Relaxed structures: Fddd TiSi2(010) on P4/mmm Ba2Nb5O9(001)

5 cells of TiSi2(010) on 6 of Ba2Nb5O9(001), with [30-1] along [100]; the film is strained by +3.0% and −0.4% in the plane and −0.1% along its normal. The learned potential PET-MAD placed the film on the substrate, for up to three pairs of terminations. DFT then relaxed up to 6 Å on each side of the interface, with the rest of the substrate held and the rest of the film rigid, and the same atoms of each slab alone.

The strained slab of Fddd TiSi2(010) alone (60 Si and 30 Ti atoms), relaxed in r2SCAN+rVV10:
90
Lattice="-8.3361 0 0 -4.1681 -12.5041 0 0 0 25.6" pbc="T T F"
Si -3.849 -11.221 7.164
Si -8.017 -8.72 7.164
Si -3.849 -6.219 7.164
Si -8.017 -3.719 7.164
Si -3.849 -1.218 7.164
Ti -8.373 -11.187 7.703
Ti -4.205 -8.686 7.703
Ti -8.373 -6.185 7.703
Ti -4.205 -3.684 7.703
Ti -8.373 -1.183 7.703
Si -6.246 -12.339 8.41
Si -10.414 -9.838 8.41
Si -6.246 -7.337 8.41
Si -2.078 -4.836 8.41
Si -6.246 -2.335 8.41
Si -10.501 -12.366 8.802
Si -6.333 -9.865 8.802
Si -10.501 -7.364 8.802
Si -6.333 -4.864 8.802
Si -2.165 -2.363 8.802
Ti -4.237 -11.101 9.782
Ti -8.405 -8.6 9.782
Ti -4.237 -6.099 9.782
Ti -8.405 -3.598 9.782
Ti -4.237 -1.097 9.782
Si -8.374 -11.101 10.419
Si -4.206 -8.601 10.419
Si -8.374 -6.1 10.419
Si -4.206 -3.599 10.419
Si -8.374 -1.098 10.419
Si -6.3 -12.354 11.047
Si -10.468 -9.853 11.047
Si -6.3 -7.352 11.047
Si -2.132 -4.851 11.047
Si -6.3 -2.351 11.047
Ti -10.476 -12.348 11.69
Ti -6.308 -9.847 11.69
Ti -10.476 -7.346 11.69
Ti -6.308 -4.845 11.69
Ti -2.14 -2.344 11.69
Si -4.225 -11.099 12.508
Si -8.393 -8.598 12.508
Si -4.225 -6.097 12.508
Si -8.393 -3.596 12.508
Si -4.225 -1.095 12.508
Si -8.393 -11.097 13.093
Si -4.225 -8.597 13.093
Si -8.393 -6.096 13.093
Si -4.225 -3.595 13.093
Si -8.393 -1.094 13.093
Ti -6.311 -12.35 13.851
Ti -10.479 -9.849 13.851
Ti -6.311 -7.349 13.851
Ti -2.143 -4.848 13.851
Ti -6.311 -2.347 13.851
Si -10.477 -12.354 14.484
Si -6.309 -9.853 14.484
Si -10.477 -7.352 14.484
Si -6.309 -4.852 14.484
Si -2.141 -2.351 14.484
Si -4.212 -11.098 15.119
Si -8.38 -8.598 15.119
Si -4.212 -6.097 15.119
Si -8.38 -3.596 15.119
Si -4.212 -1.095 15.119
Ti -8.399 -11.094 15.829
Ti -4.231 -8.594 15.829
Ti -8.399 -6.093 15.829
Ti -4.231 -3.592 15.829
Ti -8.399 -1.091 15.829
Si -6.305 -12.363 16.656
Si -10.473 -9.862 16.656
Si -6.305 -7.362 16.656
Si -2.137 -4.861 16.656
Si -6.305 -2.36 16.656
Si -10.435 -12.273 16.982
Si -6.268 -9.772 16.982
Si -10.435 -7.271 16.982
Si -6.267 -4.771 16.982
Si -2.099 -2.27 16.982
Ti -4.223 -11.137 17.849
Ti -8.391 -8.636 17.849
Ti -4.223 -6.135 17.849
Ti -8.391 -3.634 17.849
Ti -4.223 -1.133 17.849
Si -7.55 -11.174 18.414
Si -3.381 -8.673 18.414
Si -7.55 -6.172 18.414
Si -3.381 -3.671 18.414
Si -7.55 -1.171 18.414

The interface (12 Ba, 30 Nb, 54 O, 60 Si and 30 Ti atoms), relaxed in r2SCAN+rVV10:
186
Lattice="-8.3361 0 0 -4.1681 -12.5041 0 0 0 38.4" pbc="T T F"
O -10.422 -12.503 7.256
O -6.254 -12.503 7.256
O -8.335 -10.415 7.258
O -4.167 -10.415 7.258
O -10.422 -8.335 7.256
O -6.254 -8.335 7.256
O -8.335 -6.247 7.258
O -4.167 -6.247 7.258
O -6.254 -4.167 7.256
O -2.086 -4.167 7.256
O -8.335 -2.079 7.258
O -4.167 -2.079 7.258
Nb -10.414 -10.413 7.373
Nb -6.245 -10.413 7.373
Nb -10.414 -6.245 7.373
Nb -6.245 -6.245 7.373
Nb -6.245 -2.077 7.373
Nb -2.077 -2.077 7.373
Nb -8.335 -10.421 9.312
Nb -4.167 -10.421 9.312
Nb -10.417 -8.343 9.313
Nb -6.249 -8.343 9.313
Nb -8.335 -6.253 9.312
Nb -4.167 -6.253 9.312
Nb -6.249 -4.175 9.313
Nb -2.081 -4.175 9.313
Nb -8.335 -2.085 9.312
Nb -4.167 -2.085 9.312
Nb -6.249 -0.007 9.313
Nb -2.081 -0.007 9.313
O -8.334 -8.337 9.419
O -4.166 -8.337 9.419
O -8.334 -4.169 9.419
O -4.166 -4.169 9.419
O -8.334 -0.001 9.419
O -4.166 -0.001 9.419
Nb -10.418 -10.419 11.371
Nb -6.25 -10.419 11.371
Nb -10.418 -6.251 11.371
Nb -6.25 -6.251 11.371
Nb -6.25 -2.083 11.371
Nb -2.082 -2.083 11.371
O -8.336 -10.42 11.483
O -4.168 -10.42 11.483
O -10.42 -8.336 11.483
O -6.252 -8.336 11.483
O -8.336 -6.252 11.483
O -4.168 -6.252 11.483
O -6.252 -4.168 11.483
O -2.084 -4.168 11.483
O -8.336 -2.084 11.483
O -4.168 -2.084 11.483
O -6.252 0 11.483
O -2.084 0 11.483
Ba -12.481 -12.502 13.418
Ba -8.316 -8.342 13.419
Ba -4.148 -8.332 13.42
Ba -8.312 -4.168 13.418
Ba -4.152 -4.165 13.425
Ba -4.151 -0.005 13.425
O -10.434 -10.409 13.49
O -6.256 -10.436 13.472
O -6.274 -6.259 13.499
O -2.091 -6.235 13.463
O -6.284 -2.08 13.512
O -2.089 -2.09 13.461
O -8.338 -10.424 15.444
O -10.381 -8.303 15.427
O -4.18 -6.253 15.437
O -2.034 -4.158 15.401
O -4.19 -2.087 15.429
O -2.037 -0.025 15.402
O -10.393 -12.483 15.514
Nb -10.373 -10.418 15.501
Nb -6.196 -10.426 15.478
O -4.161 -10.422 15.475
O -6.216 -8.37 15.462
Nb -10.358 -6.251 15.467
O -8.331 -6.254 15.48
Nb -6.208 -6.255 15.51
O -6.228 -4.179 15.528
O -8.332 -2.087 15.502
Nb -6.214 -2.083 15.527
Nb -2.019 -2.086 15.466
O -6.341 -10.578 17.34
O -2.199 -6.147 17.327
O -2.241 -2.109 17.321
O -10.449 -10.246 17.378
O -6.289 -6.38 17.397
O -6.271 -2.051 17.427
Ba -4.061 -8.261 17.543
Ba -4.083 -4.146 17.528
Ba -4.071 -0.049 17.54
Ba -12.429 -12.457 17.6
Ba -8.228 -8.418 17.563
Ba -8.264 -4.206 17.614
Si -5.909 -9.452 20.232
Si -10.098 -6.893 20.209
Si -1.683 -1.922 20.15
Si -10.199 -11.92 20.297
Si -6.016 -4.435 20.307
Ti -6.193 -6.918 20.737
Ti -6.208 -1.908 20.689
Ti -6.173 -11.919 20.825
Ti -10.361 -9.394 20.762
Ti -2.004 -4.392 20.849
Si -8.228 -10.574 21.358
Si -4.062 -8.075 21.414
Si -8.214 -5.583 21.435
Si -4.072 -3.063 21.351
Si -8.213 -0.584 21.45
Si -4.145 -5.594 21.827
Si -4.154 -0.591 21.829
Si -4.12 -10.598 21.869
Si -8.296 -8.095 21.854
Si -8.271 -3.095 21.881
Ti -10.364 -11.828 22.842
Ti -6.199 -9.333 22.814
Ti -10.367 -6.827 22.808
Ti -6.194 -4.334 22.846
Ti -2.032 -1.827 22.78
Si -6.183 -1.837 23.437
Si -6.185 -11.838 23.491
Si -10.351 -9.332 23.463
Si -6.184 -6.841 23.453
Si -2.016 -4.328 23.502
Si -8.278 -10.585 24.083
Si -4.107 -8.086 24.076
Si -8.271 -5.585 24.09
Si -4.111 -3.082 24.072
Si -8.272 -0.586 24.083
Ti -4.104 -10.583 24.738
Ti -8.272 -8.083 24.728
Ti -4.107 -5.579 24.729
Ti -8.269 -3.082 24.737
Ti -4.109 -0.579 24.725
Si -10.357 -11.834 25.543
Si -6.189 -9.333 25.543
Si -10.357 -6.832 25.543
Si -6.189 -4.332 25.543
Si -2.021 -1.831 25.543
Si -6.189 -11.833 26.128
Si -10.357 -9.332 26.128
Si -6.189 -6.831 26.128
Si -2.021 -4.33 26.128
Si -6.189 -1.829 26.128
Ti -8.275 -10.585 26.886
Ti -4.107 -8.084 26.886
Ti -8.275 -5.583 26.886
Ti -4.107 -3.082 26.886
Ti -8.275 -0.582 26.886
Si -4.106 -10.589 27.519
Si -8.274 -8.088 27.519
Si -4.106 -5.587 27.519
Si -8.274 -3.086 27.519
Si -4.106 -0.586 27.519
Si -10.344 -11.834 28.154
Si -6.176 -9.333 28.154
Si -10.344 -6.832 28.154
Si -6.176 -4.331 28.154
Si -2.008 -1.831 28.154
Ti -6.195 -11.83 28.864
Ti -10.363 -9.329 28.864
Ti -6.195 -6.828 28.864
Ti -2.027 -4.327 28.864
Ti -6.195 -1.827 28.864
Si -8.269 -10.598 29.691
Si -4.101 -8.097 29.691
Si -8.269 -5.596 29.691
Si -4.101 -3.095 29.691
Si -8.269 -0.595 29.691
Si -4.064 -10.508 30.017
Si -8.232 -8.007 30.017
Si -4.064 -5.506 30.017
Si -8.232 -3.005 30.017
Si -4.064 -0.504 30.017
Ti -10.355 -11.872 30.884
Ti -6.187 -9.371 30.884
Ti -10.355 -6.87 30.884
Ti -6.187 -4.37 30.884
Ti -2.019 -1.869 30.884
Si -5.346 -11.909 31.449
Si -9.514 -9.408 31.449
Si -5.346 -6.908 31.449
Si -9.514 -4.407 31.449
Si -5.346 -1.906 31.449
